Relaxed structures: amorphous SiO2/HfO2 with an oxide layer of 75% Ag and 25% Eu

Each slab has the added oxide between SiO2 below and HfO2 above. Learned potentials melted, quenched and relaxed it. DFT then relaxed only its middle, for up to 12 steps.

A slab (Ag6Eu2Hf24O102Si24), relaxed in r2SCAN:
158
Lattice="10.5 0 0 0 10.5 0 0 0 29" pbc="T T F"
O 4.05 3.231 5.383
O 6.595 4.036 5.456
O 1.349 4.02 5.636
O 7.47 6.649 5.646
O 6.12 1.372 5.793
O 5.039 7.69 5.801
O 3.249 5.728 5.866
Si 5.555 2.891 5.968
O 6.96 9.418 6.003
Si 2.902 4.169 6.116
O 9.084 4.483 6.054
Si 7.578 5.099 6.22
Si 6.583 7.89 6.282
O 8.576 0.774 6.474
Si 0.034 3.964 6.62
Si 3.808 7.034 6.63
Si 7.029 0.372 6.729
O 2.605 8.134 6.74
O 0.008 2.388 7.008
O 0.534 10.145 6.972
Si 9.966 0.881 7.285
O 5.448 2.96 7.574
Si 1.488 8.949 7.626
O 2.979 3.756 7.707
O 0.316 5.029 7.812
O 6.995 5.216 7.755
O 6.71 7.757 7.907
O 4.504 6.445 8.004
O 0.514 7.755 8.182
O 6.599 0.377 8.353
Si 4.164 3.02 8.531
Si 6.077 6.374 8.474
O 2.411 9.719 8.711
O 9.461 0.794 8.814
Si 0.559 6.25 8.822
O 3.743 1.508 8.94
Si 7.868 0.623 9.483
O 2.04 6.304 9.605
Si 3.025 0.293 9.751
O 4.471 3.877 9.83
O 10.018 5.992 10.065
O 6.054 6.075 10.054
O 7.341 1.974 10.291
O 8.204 9.919 10.476
O 1.82 0.849 10.64
O 4.151 9.904 10.565
Si 5.152 4.942 10.809
Ag 10.47 10.167 10.832
Si 2.541 6.513 11.152
O 3.903 5.699 11.508
Si 6.716 2.504 11.705
O 6.154 4.048 11.707
Si 10.223 5.844 11.675
O 2.718 8.046 11.708
Ag 6.813 9.004 11.654
Ag 2.168 2.456 12.028
O 1.327 5.847 12.03
Si 3.923 9.175 12.016
O 5.544 1.509 12.208
O 9.705 4.41 12.261
O 9.526 7.157 12.326
O 5.135 8.384 12.735
O 7.897 2.526 12.804
O 10.387 1.826 12.96
O 3.492 10.465 12.959
Si 9.345 3.11 13.191
Si 4.45 1.228 13.408
O 10.329 9.553 13.358
O 3.655 2.64 13.689
Si 9.71 8.037 13.713
Si 10.443 0.546 14.032
Ag 2.572 6.9 14.315
Ag 7.066 10.087 14.305
O 8.234 8.204 14.368
O 0.241 7.176 14.612
O 5.25 0.697 14.716
O 4.534 5.793 14.693
O 9.386 3.524 14.754
O 1.294 0.708 14.912
O 9.136 0.763 14.963
Eu 6.304 7.051 15.145
Hf 3.909 4.016 15.294
O 5.561 3.137 15.695
O 7.791 5.634 15.828
Eu 10.365 5.387 15.905
O 2.104 5.026 15.977
O 3.059 2.15 16.348
Si 1.611 1.414 16.375
Hf 8.882 2.149 16.396
Hf 5.058 1.412 16.627
O 0.388 2.446 16.692
Ag 8.414 9.125 16.833
O 7.085 1.228 16.946
O 4.227 10.197 17.136
O 4.211 4.422 17.404
O 9.509 6.997 17.436
O 6.713 7.499 17.362
O 1.536 0.213 17.486
O 8.918 3.938 17.54
O 1.551 7.487 17.642
O 4.083 7.393 17.664
O 9.205 0.578 17.806
Hf 2.727 5.803 17.784
Hf 7.905 5.867 17.789
Hf 2.829 9.088 18.02
O 0.969 5.162 18.576
O 5.631 2.171 18.78
Hf 7.261 0.809 18.942
Hf 5.122 4.148 19.129
O 6.336 5.663 19.121
Hf 0.013 7.476 19.125
Hf 5.515 7.819 19.078
O 6.562 9.505 19.131
Hf 0.177 0.302 19.178
Hf 10.251 3.705 19.165
O 0.909 2.143 19.409
O 1.283 9.146 19.449
O 3.625 5.422 19.641
O 9.11 5.646 19.613
O 9.278 9.053 19.576
O 8.691 2.124 19.685
O 3.92 8.968 19.655
O 5.014 0.351 21.246
O 10.263 0.352 21.24
O 5.011 3.847 21.247
O 10.261 3.849 21.242
O 5.009 7.345 21.241
O 10.259 7.347 21.235
O 7.731 0.346 21.437
O 2.484 0.35 21.44
O 2.481 3.848 21.441
O 7.73 3.846 21.439
O 2.478 7.348 21.43
O 7.729 7.347 21.429
Hf 3.598 2.1 21.731
Hf 8.847 2.097 21.724
Hf 3.595 5.6 21.725
Hf 8.845 5.598 21.718
Hf 3.595 9.097 21.722
Hf 8.845 9.097 21.717
Hf 1.009 0.347 22.828
Hf 6.26 0.344 22.831
Hf 1.006 3.848 22.83
Hf 6.259 3.846 22.832
Hf 1.006 7.347 22.822
Hf 6.258 7.345 22.825
O 4.961 2.1 23.211
O 10.209 2.1 23.202
O 2.151 5.601 23.248
O 4.959 5.601 23.202
O 7.403 5.598 23.246
O 10.208 5.603 23.198
O 2.153 9.095 23.247
O 4.961 9.096 23.197
O 7.404 9.093 23.247
O 10.21 9.098 23.192
O 2.152 2.098 23.254
O 7.404 2.094 23.251

A slab (Ag6Eu2Hf24O102Si24), relaxed in r2SCAN:
158
Lattice="10.5 0 0 0 10.5 0 0 0 29" pbc="T T F"
O 5.556 5.339 5.405
O 2.915 6.08 5.432
O 3.831 10.454 5.445
O 4.749 7.971 5.526
O 6.627 9.704 5.549
O 1.243 9.675 5.68
Si 4.431 6.442 5.911
O 9.223 9.119 5.947
O 7.293 3.114 5.957
Si 5.069 9.499 5.984
O 1.045 4.351 6.066
O 0.517 7.113 6.064
Si 2.395 0.167 6.243
O 1.891 1.73 6.298
Si 1.555 5.878 6.322
O 9.864 2.401 6.369
Si 6.113 4.17 6.404
Si 0.204 8.68 6.456
Si 7.862 9.688 6.625
Si 0.844 2.901 6.802
Si 8.362 2.306 6.935
O 4.822 3.277 6.876
O 8.015 0.734 7.114
O 4.457 6.346 7.525
O 5.171 9.845 7.584
O 6.718 4.893 7.743
O 2.683 10.059 7.73
O 7.599 8.615 7.84
O 1.917 5.953 7.903
O 0.293 8.938 8.063
O 8.348 3.036 8.406
O 0.941 3.118 8.416
Si 4.509 2.993 8.456
Si 3.371 5.82 8.588
Si 4.021 10.445 8.565
O 3.85 1.557 8.655
Si 7.117 3.914 8.986
O 3.652 4.265 9.005
O 5.869 2.965 9.327
Si 7.673 8.68 9.534
Si 0.119 8.777 9.622
O 3.775 6.749 9.837
O 9.18 8.03 9.881
Si 0.411 2.991 9.961
O 3.804 9.792 9.993
O 0.155 10.346 10.008
O 6.268 7.968 10.081
O 1.494 8.202 10.342
O 9.435 2.388 10.449
O 7.777 4.524 10.35
O 7.792 10.104 10.374
O 0.041 4.465 10.609
Si 4.961 7.278 10.807
O 1.349 1.996 10.882
Si 2.721 9.091 10.988
Si 9.057 3.856 11.162
Si 0.675 0.573 11.347
O 5.462 6.103 11.733
O 3.893 8.22 11.782
O 1.965 10.191 11.926
Si 8.283 10.393 11.953
O 9.867 0.407 12.307
O 8.275 8.865 12.545
O 8.939 3.725 12.738
O 7.338 0.866 12.783
Si 6.102 5.654 13.168
O 7.589 6.405 13.229
O 6.16 4.093 13.295
Si 8.179 7.814 13.766
Ag 3.454 7.937 13.87
Eu 7.461 2.667 14.206
O 5.208 6.335 14.332
Ag 9.682 5.206 14.364
O 9.662 7.569 14.422
Ag 6.157 10.37 14.703
O 7.175 8.434 14.904
Ag 9.713 9.779 15.034
O 5.287 1.888 15.151
Ag 1.101 7.594 15.272
O 8.667 0.961 15.845
O 8.243 4.167 15.786
Ag 0.503 1.534 15.919
Si 4.024 2.349 15.986
O 3.358 3.827 15.979
O 3.149 7.741 15.989
O 2.803 1.23 16.122
Eu 5.537 7.463 16.078
O 7.018 6.318 17.511
O 4.342 2.358 17.705
O 7.141 2.421 17.672
O 9.712 2.57 17.691
Hf 8.343 4.202 17.676
O 1.901 5.993 17.736
O 4.457 6.089 17.735
O 4.47 9.371 17.723
O 7.143 9.39 17.675
O 9.655 9.377 17.747
Hf 8.314 0.706 17.808
O 9.573 6.022 17.788
O 1.889 9.425 17.767
Hf 3.221 4.468 17.88
Hf 3.168 0.459 17.995
Hf 2.98 7.723 18.05
Hf 8.366 7.753 18.156
O 1.632 3.941 19.014
O 1.593 0.922 19.155
Hf 5.819 2.481 19.21
O 6.874 4.301 19.242
Hf 0.451 5.907 19.217
Hf 0.463 9.488 19.238
Hf 0.304 2.489 19.329
Hf 5.803 6.017 19.273
Hf 5.8 9.48 19.285
O 6.855 0.718 19.422
O 1.527 7.697 19.502
O 9.572 0.706 19.645
O 4.362 4.249 19.625
O 6.922 7.735 19.613
O 4.341 0.668 19.687
O 9.64 4.239 19.733
O 4.334 7.727 19.709
O 9.594 7.723 19.75
O 0.248 2.47 21.36
O 5.498 2.47 21.358
O 0.249 5.97 21.362
O 5.499 5.972 21.36
O 0.252 9.465 21.365
O 5.5 9.468 21.361
O 2.972 2.478 21.554
O 8.221 2.469 21.552
O 2.97 5.981 21.556
O 8.222 5.973 21.556
O 2.972 9.476 21.556
O 8.223 9.47 21.556
Hf 4.087 0.726 21.842
Hf 9.337 0.721 21.843
Hf 4.087 4.229 21.842
Hf 9.337 4.221 21.843
Hf 4.089 7.727 21.845
Hf 9.341 7.722 21.848
Hf 1.501 2.476 22.944
Hf 6.749 2.47 22.943
Hf 1.501 5.977 22.948
Hf 6.752 5.971 22.945
Hf 1.504 9.474 22.949
Hf 6.753 9.47 22.945
O 0.206 0.726 23.318
O 5.454 0.724 23.317
O 0.205 4.227 23.318
O 5.455 4.225 23.317
O 0.21 7.721 23.323
O 5.46 7.722 23.319
O 2.647 0.728 23.367
O 7.897 0.72 23.367
O 2.648 4.228 23.368
O 7.897 4.219 23.366
O 2.653 7.729 23.375
O 7.901 7.722 23.373

A slab (Ag6Eu2Hf24O102Si24), relaxed in r2SCAN:
158
Lattice="10.5 0 0 0 10.5 0 0 0 29" pbc="T T F"
O 7.792 6.409 5.437
O 5.131 6.697 5.545
O 9.318 0.576 5.551
O 4.4 3.028 5.627
O 6.5 4.325 5.59
O 0.735 9.336 5.575
O 9.634 3.344 5.721
O 1.735 3.892 5.812
O 2.828 7.731 5.834
O 7.236 1.981 5.876
O 10.344 5.91 5.928
Si 6.416 5.857 6.012
Si 8.843 1.992 6.211
Si 5.953 2.95 6.192
O 9.013 8.357 6.191
Si 0.259 4.372 6.332
Si 9.833 9.723 6.287
Si 9.035 6.769 6.393
Si 2.049 9.017 6.432
Si 3.193 3.701 6.54
O 2.794 10.474 6.54
Si 3.943 6.858 6.648
O 3.531 5.275 7.021
O 6.294 5.914 7.641
O 3.059 2.506 7.663
O 9.304 1.963 7.78
O 5.747 2.725 7.781
Si 2.815 0.906 7.892
O 4.352 7.884 7.884
O 1.593 8.544 7.915
O 9.842 10.011 7.887
O 0.318 4.396 7.959
O 8.743 6.346 7.965
Si 10.226 0.905 8.614
O 1.346 0.961 8.583
Si 7.461 5.685 8.743
O 3.918 0.04 8.777
O 7.516 4.09 9.06
Si 4.247 8.961 9.112
Si 6.37 2.973 9.212
O 1.354 6.367 9.345
Si 1.561 7.957 9.414
Si 0.538 4.971 9.503
O 6.967 1.687 9.983
O 5.102 3.546 10.013
O 6.838 6.406 10.043
O 3.051 8.286 10.022
O 5.566 9.019 10.021
O 9.865 1.046 10.152
O 1.428 3.946 10.393
O 0.536 8.686 10.401
O 9.726 5.323 10.466
Si 7.1 1.44 11.59
Si 4.856 3.543 11.597
Si 6.392 6.197 11.586
Si 5.739 9.204 11.636
Si 10.033 1.17 11.749
O 3.396 2.948 11.877
Si 1.814 3.449 11.923
Si 9.254 5.925 11.948
O 9.238 7.567 11.874
O 6.868 10.367 11.883
O 5.171 5.139 11.974
Si 0.02 8.606 11.963
O 8.574 1.821 12.169
O 0.771 2.157 12.174
O 6.003 2.516 12.247
O 7.686 5.469 12.234
Ag 3.229 7.374 12.177
O 6.156 7.686 12.176
O 10.157 10.162 12.345
O 4.443 9.63 12.441
O 1.046 7.965 13.003
O 1.852 4.547 13.066
O 9.954 5.379 13.26
Ag 6.98 3.924 14.06
Ag 9.686 3.43 14.297
O 3.482 7.292 14.425
Eu 1.262 6.191 14.457
Eu 4.325 9.436 14.654
O 9.184 1.498 15.122
Ag 0.644 0.743 15.421
Ag 3.936 1.764 15.565
O 6.092 0.007 15.663
O 6.11 5.376 15.661
O 6.09 7.886 15.671
O 2.639 10.488 15.729
O 5.978 2.736 15.766
O 9.467 5.667 16.017
O 2.652 5.422 16.058
Hf 4.43 6.601 16.054
Hf 7.679 6.615 16.118
Hf 7.501 1.446 16.152
O 4.141 8.433 16.965
O 7.984 3.234 17.197
O 1.226 8.205 17.274
O 8.004 8.198 17.282
Hf 6.038 4.037 17.416
O 4.143 3.002 17.502
O 0.835 3.609 17.543
Hf 6.116 9.355 17.468
Hf 2.579 9.579 17.71
O 7.457 0.377 17.81
Hf 9.468 4.475 17.796
Hf 2.764 4.556 17.827
O 4.611 5.505 17.781
O 7.429 5.696 17.91
Ag 9.567 10.472 18.165
O 4.51 0.158 18.28
O 1.231 0.591 18.28
O 9.742 6.105 18.901
O 2.048 5.823 19.043
Hf 0.815 2.282 19.142
Hf 0.905 7.39 19.094
Hf 4.447 1.927 19.168
Hf 8.051 7.359 19.16
O 5.961 3.168 19.325
O 6.378 8.509 19.331
O 2.655 3.021 19.526
O 9.657 3.308 19.505
O 2.399 8.764 19.544
O 9.62 8.56 19.575
O 0.859 2.065 21.216
O 4.357 2.066 21.216
O 7.858 2.067 21.217
O 0.859 7.317 21.208
O 4.36 7.318 21.208
O 7.861 7.317 21.209
O 0.86 4.592 21.406
O 4.356 4.592 21.403
O 7.858 4.593 21.405
O 0.859 9.844 21.405
O 4.364 9.845 21.405
O 7.862 9.846 21.402
Hf 2.607 3.475 21.698
Hf 6.107 3.478 21.695
Hf 9.608 3.477 21.697
Hf 2.611 8.729 21.688
Hf 6.112 8.729 21.689
Hf 9.61 8.728 21.691
Hf 0.86 0.812 22.799
Hf 4.362 0.812 22.799
Hf 7.861 0.813 22.799
Hf 0.861 6.064 22.793
Hf 4.358 6.065 22.791
Hf 7.859 6.065 22.793
O 2.607 2.105 23.174
O 6.105 2.11 23.172
O 9.611 2.107 23.172
O 2.61 4.915 23.223
O 6.107 4.919 23.217
O 9.608 4.917 23.22
O 2.608 7.357 23.161
O 6.109 7.36 23.163
O 9.612 7.358 23.165
O 2.612 10.163 23.218
O 6.114 10.166 23.221
O 9.608 10.164 23.223

A slab (Ag6Eu2Hf24O102Si24), relaxed in r2SCAN:
158
Lattice="10.5 0 0 0 10.5 0 0 0 29" pbc="T T F"
O 3.676 7.601 5.345
O 3.082 10.198 5.479
O 2.122 2.226 5.642
O 2.661 4.949 5.635
O 5.307 5.463 5.56
O 0.123 4.007 5.837
Si 3.829 6.07 5.942
O 5.762 9.239 5.852
Si 4.127 9.036 6.024
O 0.396 0.261 6.07
O 7.866 4.524 6.094
O 7.292 7.121 6.085
O 8.358 9.813 6.149
Si 1.979 0.696 6.218
O 8.884 2.026 6.195
Si 1.704 3.715 6.198
Si 6.698 5.622 6.441
Si 9.169 3.607 6.519
Si 7.172 8.71 6.518
Si 9.377 0.523 6.647
O 3.804 6.419 7.525
O 4.008 9.13 7.641
O 2.336 0.606 7.812
O 1.901 3.538 7.801
O 6.119 5.39 7.993
O 9.402 3.874 8.104
O 7.287 8.563 8.152
O 9.405 0.626 8.274
O 8.967 6.445 8.388
Si 3.455 10.267 8.636
Si 4.685 5.792 8.716
Si 9.754 5.168 9.009
O 0.86 5.498 9.061
Si 8.414 7.812 9.062
O 4.608 0.813 9.159
Si 2.037 4.333 9.2
O 3.62 4.703 9.336
O 9.463 8.932 9.499
Si 8.977 10.489 9.697
O 2.787 9.5 9.86
O 7.318 0.16 9.967
O 4.981 6.777 9.973
Si 5.746 0.644 10.394
O 9.099 4.821 10.426
O 1.606 3.492 10.524
O 7.728 7.363 10.466
O 10.049 0.48 10.824
O 6.037 1.992 11.248
Si 3.3 9.524 11.388
O 4.819 10.194 11.403
Si 4.675 6.895 11.566
O 3.567 8.024 11.893
Si 8.951 4.617 12.012
Si 0.522 0.381 12.143
Si 1.214 3.412 12.103
Si 7.631 7.333 12.066
O 2.012 10.179 12.136
O 4.153 5.503 12.154
O 7.958 3.407 12.371
O 6.033 7.257 12.41
O 0.854 1.908 12.524
O 10.458 4.338 12.529
Si 6.964 2.13 12.61
O 8.37 6.001 12.645
O 7.852 0.769 12.689
O 8.169 8.651 12.78
O 2.496 3.784 13.019
O 10.161 10.193 13.326
Si 3.236 5.202 13.465
Si 8.53 10.05 13.528
O 2.188 6.311 13.886
O 6.114 2.292 13.955
O 4.137 4.909 14.798
Ag 5.754 7.572 14.841
Ag 2.482 2.536 14.979
O 8.084 10.083 15.065
Eu 5.699 3.544 15.72
Ag 6.033 0.42 15.782
Ag 9.374 1.109 15.892
O 7.796 7.346 15.951
Eu 2.467 6.244 16.094
O 0.544 2.437 16.185
O 0.293 5.365 16.322
O 7.742 4.152 16.401
O 4.257 7.639 16.388
Ag 1.504 0.421 16.532
O 3.954 2.556 16.611
Hf 8.895 5.748 16.57
Hf 7.539 8.477 17.585
O 6.455 1.831 17.701
Hf 0.572 3.5 17.817
O 5.859 9.716 17.834
O 2.378 4.699 17.947
Ag 0.453 8.666 17.891
O 9.039 9.813 17.902
O 2.888 10.021 17.897
O 2.239 7.411 18.034
O 5.602 4.332 18.14
O 9.336 4.553 18.224
O 8.816 7.002 18.247
Hf 4.165 8.394 18.21
O 9.543 2.129 18.486
Hf 3.806 3.218 18.45
Hf 7.691 3.188 18.495
O 6.191 7.281 18.543
O 1.929 2.24 18.761
Hf 5.96 0.548 19.464
Hf 2.514 0.484 19.594
Hf 9.198 0.453 19.578
O 4.281 1.695 19.623
Hf 5.646 5.719 19.621
Hf 2.223 6.044 19.619
O 4.019 6.98 19.717
Hf 9.553 5.881 19.758
O 7.526 1.805 19.971
O 0.614 4.532 20.017
O 7.529 4.735 20.027
O 0.546 7.098 19.957
O 7.549 9.729 20.044
O 0.594 10.255 20.007
O 3.956 4.518 20.121
O 4.178 9.718 20.062
O 2.322 0.466 21.727
O 5.822 0.469 21.721
O 9.313 0.468 21.724
O 2.324 5.718 21.731
O 5.826 5.721 21.733
O 9.315 5.719 21.735
O 2.326 3.189 21.92
O 5.823 3.192 21.925
O 9.321 3.192 21.923
O 2.325 8.439 21.923
O 5.828 8.438 21.926
O 9.324 8.438 21.923
Hf 0.574 4.306 22.212
Hf 4.075 4.305 22.214
Hf 7.572 4.309 22.217
Hf 0.574 9.554 22.208
Hf 4.077 9.553 22.207
Hf 7.574 9.555 22.207
Hf 2.324 1.716 23.31
Hf 5.822 1.714 23.31
Hf 9.32 1.718 23.309
Hf 2.325 6.968 23.315
Hf 5.826 6.968 23.32
Hf 9.323 6.969 23.319
O 0.567 0.421 23.68
O 4.076 0.419 23.68
O 7.569 0.422 23.681
O 0.575 2.862 23.732
O 4.071 2.861 23.739
O 7.572 2.864 23.739
O 0.575 5.671 23.687
O 4.074 5.671 23.689
O 7.571 5.672 23.697
O 0.575 8.114 23.737
O 4.075 8.113 23.737
O 7.577 8.117 23.741

A slab (Ag6Eu2Hf24O102Si24), relaxed in r2SCAN:
158
Lattice="10.5 0 0 0 10.5 0 0 0 29" pbc="T T F"
O 2.317 4.683 5.363
O 10.159 4.002 5.525
O 4.77 3.497 5.556
O 4.715 6.122 5.633
O 7.372 3.883 5.915
Si 3.841 4.795 5.955
O 1.594 2.268 6.136
Si 1.159 3.825 6.151
O 6.919 7.622 6.167
O 6.469 1.469 6.388
Si 6.066 3.047 6.439
O 2.811 0.039 6.509
Si 8.874 3.632 6.477
O 8.157 9.908 6.51
Si 5.41 7.195 6.643
O 4.389 8.449 6.711
O 8.982 2.022 6.77
O 9.612 7.793 6.923
Si 7.846 0.887 7.066
Si 8.081 8.376 7.051
Si 2.26 1.358 7.285
Si 3.17 9.232 7.402
O 3.602 4.779 7.554
O 1.856 8.238 7.569
O 1.033 4.197 7.738
O 8.996 4.578 7.799
O 5.712 3.369 8.011
Si 0.318 7.854 8.044
O 3.384 2.216 8.098
O 5.585 6.609 8.158
O 1.217 0.791 8.388
Si 4.162 3.597 8.496
O 7.567 8.204 8.61
O 7.768 0.681 8.651
Si 10.361 4.846 8.652
O 0.245 6.421 8.818
O 3.718 9.927 8.778
O 10.392 9.069 9.021
Si 6.635 7.061 9.329
Si 4.059 0.841 9.511
O 5.566 1.178 9.724
Si 0.584 10.39 9.669
O 7.551 3.021 9.82
O 7.484 5.769 9.833
Si 7.155 1.466 9.92
O 4.037 3.746 10.014
O 9.813 4.378 10.104
Si 8.178 4.394 10.392
O 10.043 0.819 10.455
O 5.906 7.772 10.585
O 3.147 1.225 10.74
O 1.567 9.816 10.829
O 7.652 0.844 11.324
O 4.052 9.459 11.49
Si 4.914 8.134 11.835
Si 2.769 10.443 11.753
Si 9.211 0.931 11.856
Ag 3.913 3.882 12.041
O 7.887 4.399 11.976
O 3.99 6.852 12.133
O 9.531 2.393 12.447
Ag 7.741 6.685 12.599
O 9.504 10.296 12.951
O 2.547 0.428 13.23
Si 8.681 3.579 13.212
O 5.796 8.486 13.159
O 1.74 6.609 13.461
Si 3.307 6.358 13.573
O 9.455 7.678 13.633
O 9.642 4.713 13.778
O 3.718 4.834 13.889
O 7.635 2.902 14.187
Si 9.718 9.188 14.174
Ag 4.066 1.085 14.612
Ag 5.485 3.691 14.612
Hf 0.18 6.159 14.57
O 3.997 7.339 14.692
Si 5.522 7.852 14.68
Ag 1.115 1.199 14.843
O 6.674 6.657 14.774
O 0.6 9.269 14.965
O 8.49 9.462 15.255
Eu 7.878 1.183 15.696
Ag 2.774 3.429 15.73
O 5.584 1.761 15.841
O 1.083 5.021 15.819
O 5.944 8.819 15.887
Hf 7.874 7.595 16.091
O 9.989 1.769 16.211
O 9.757 6.931 16.305
Eu 0.67 8.902 17.298
O 1.807 0.285 17.597
O 7.06 0.457 17.595
O 4.253 3.715 17.642
O 6.798 3.605 17.665
O 1.691 7.003 17.717
O 6.981 7.101 17.671
O 4.503 0.035 17.815
O 1.424 3.409 17.833
Hf 0.591 5.291 17.776
O 4.472 7.075 17.818
Hf 5.454 1.903 17.941
Hf 0.331 1.629 18.047
Hf 5.548 8.822 18.128
Hf 5.509 5.338 18.215
O 9.689 10.188 18.268
O 9.332 4.831 18.385
O 9.245 2.045 19.185
Hf 2.994 0.065 19.291
Hf 8.085 0.258 19.315
Hf 2.893 3.571 19.309
Hf 8.021 3.694 19.276
Hf 2.95 7.127 19.306
O 4.039 1.898 19.418
O 4.034 5.316 19.568
O 4.124 8.815 19.567
O 1.625 8.888 19.611
O 6.834 9.156 19.609
O 6.735 1.885 19.703
O 1.521 5.316 19.652
O 1.55 1.772 19.766
O 6.702 5.193 19.753
O 2.723 0.117 21.377
O 7.974 0.11 21.385
O 2.721 3.619 21.381
O 7.972 3.616 21.385
O 2.716 7.126 21.379
O 7.968 7.115 21.384
O 0.197 0.118 21.572
O 5.448 0.117 21.578
O 0.196 3.619 21.573
O 5.448 3.617 21.579
O 0.192 7.119 21.573
O 5.443 7.117 21.576
Hf 1.313 1.868 21.862
Hf 6.563 1.866 21.871
Hf 1.31 5.37 21.864
Hf 6.56 5.369 21.869
Hf 1.312 8.868 21.861
Hf 6.561 8.867 21.869
Hf 3.976 0.115 22.963
Hf 9.231 0.114 22.965
Hf 3.976 3.616 22.965
Hf 9.228 3.616 22.966
Hf 3.973 7.118 22.964
Hf 9.226 7.117 22.965
O 2.684 1.869 23.334
O 7.937 1.868 23.34
O 2.681 5.372 23.335
O 7.934 5.369 23.339
O 2.683 8.873 23.335
O 7.934 8.866 23.341
O 5.125 1.866 23.391
O 10.377 1.865 23.386
O 5.121 5.367 23.392
O 10.375 5.367 23.388
O 5.124 8.865 23.391
O 10.377 8.867 23.388

A slab (Ag6Eu2Hf24O102Si24), relaxed in r2SCAN:
158
Lattice="10.5 0 0 0 10.5 0 0 0 29" pbc="T T F"
O 1.498 8.148 5.375
O 4.139 8.991 5.504
O 9.318 9.075 5.477
O 6.758 9.815 5.744
O 3.448 6.298 5.795
Si 2.994 7.885 5.978
Si 0.307 8.926 6.166
O 0.81 10.486 6.269
Si 5.265 9.789 6.431
Si 8.231 9.89 6.403
O 5.073 0.924 6.605
O 8.931 0.849 6.794
O 4.364 3.748 6.835
O 0.397 2.699 7.047
Si 3.603 5.219 7.055
Si 0.012 1.104 7.157
Si 4.455 2.186 7.442
O 2.082 4.79 7.486
O 2.952 1.601 7.64
O 2.825 8.132 7.585
O 10.45 8.149 7.584
O 5.263 8.869 7.808
O 8.076 9.159 7.836
Si 1.056 3.74 8.156
O 4.382 6.175 8.163
O 8.307 6.559 8.255
Si 4.171 7.804 8.444
Si 9.045 8.014 8.414
O 0.596 0.721 8.656
O 5.297 2.321 8.841
Si 2.056 1.378 8.974
O 6.665 4.502 8.956
O 10.365 4.466 8.962
O 1.804 2.928 9.378
Si 7.547 5.773 9.45
Ag 6.165 10.023 9.668
Si 5.794 3.494 9.895
O 3.958 8.281 9.945
O 2.898 0.466 9.972
O 9.318 8.221 9.979
O 6.49 6.823 10.135
O 4.402 4.002 10.571
Si 10.069 4.599 10.592
O 8.588 5.257 10.577
O 7.873 10.232 10.89
O 6.713 3.191 11.237
Si 8.708 8.93 11.326
O 10.102 3.184 11.385
O 0.548 5.626 11.365
Si 2.697 0.614 11.585
Si 3.686 8.213 11.555
O 1.189 1.105 11.808
O 2.707 6.988 11.808
Si 6.447 7.069 11.761
O 3.631 1.851 12.011
Si 3.854 3.463 12.041
O 7.776 7.857 12.145
O 3.119 9.638 12.13
O 5.157 7.96 12.175
Ag 6.758 0.949 12.421
O 2.574 4.362 12.365
Si 1.788 5.788 12.403
O 9.911 9.188 12.359
Si 0.087 2.098 12.495
O 6.399 5.651 12.479
Si 6.532 4.042 12.737
O 9.393 1.139 12.983
O 5.014 3.603 13.139
Si 9.728 10.141 13.701
O 0.709 2.76 13.829
O 7.593 3.814 13.866
O 1.442 6.162 13.926
O 0.644 10.147 14.429
O 8.436 9.807 14.58
Ag 6.324 10.042 14.68
Ag 10.096 7.088 14.778
O 4.413 0.444 14.878
Ag 7.737 1.855 14.856
O 4.409 5.689 15.088
Si 0.649 2.808 15.452
Eu 2.535 10.181 15.553
Hf 2.644 5.889 15.673
O 1.496 4.137 15.88
Eu 6.469 6.198 15.899
O 5.485 8.228 15.943
O 9.618 2.711 16.036
O 8.458 7.297 16.154
O 2.378 7.818 16.235
O 1.579 1.745 16.309
Ag 5.438 1.542 16.453
O 7.452 4.646 17.462
O 3.114 5.038 17.541
O 0.278 6.925 17.718
O 3.402 9.879 17.688
Hf 8.742 3.139 17.837
Hf 9.022 8.159 17.794
Hf 5.336 8.691 17.776
O 0.191 9.476 17.784
O 7.315 9.48 17.826
O 7.014 1.909 17.948
Hf 2.11 3.224 17.871
O 0.133 3.976 18.104
O 6.343 6.967 18.136
Hf 1.895 8.181 18.198
O 3.864 2.238 18.252
O 3.882 7.543 18.641
O 1.606 1.605 19.119
O 9.161 1.556 19.063
Hf 7.348 0.406 19.208
Hf 0.141 0.275 19.344
Hf 3.451 0.617 19.265
Hf 7.154 5.541 19.257
Hf 0.101 5.619 19.27
O 8.822 6.805 19.277
Hf 3.552 5.712 19.373
O 5.374 10.134 19.564
O 1.766 6.801 19.669
O 2.013 4.305 19.773
O 8.758 4.282 19.761
O 5.338 4.745 19.782
O 1.898 9.625 19.808
O 8.922 9.613 19.813
O 3.608 0.349 21.42
O 0.123 0.356 21.426
O 7.128 0.351 21.425
O 0.125 5.605 21.42
O 3.625 5.601 21.424
O 7.106 5.604 21.425
O 0.119 3.082 21.623
O 3.617 3.072 21.607
O 7.113 3.078 21.613
O 0.123 8.329 21.613
O 3.621 8.325 21.615
O 7.125 8.329 21.623
Hf 1.871 4.196 21.904
Hf 5.363 4.198 21.908
Hf 8.866 4.193 21.906
Hf 1.872 9.446 21.906
Hf 5.371 9.44 21.904
Hf 8.875 9.447 21.912
Hf 0.119 1.61 23.009
Hf 3.615 1.609 23.001
Hf 7.116 1.612 23.003
Hf 0.123 6.862 23.003
Hf 3.62 6.858 23.008
Hf 7.12 6.857 23.009
O 1.867 0.318 23.381
O 5.366 0.318 23.368
O 8.873 0.319 23.383
O 1.873 2.76 23.432
O 5.363 2.758 23.432
O 8.862 2.759 23.431
O 1.873 5.568 23.375
O 5.366 5.566 23.386
O 8.868 5.568 23.372
O 1.87 8.01 23.433
O 5.37 8.008 23.435
O 8.876 8.008 23.435
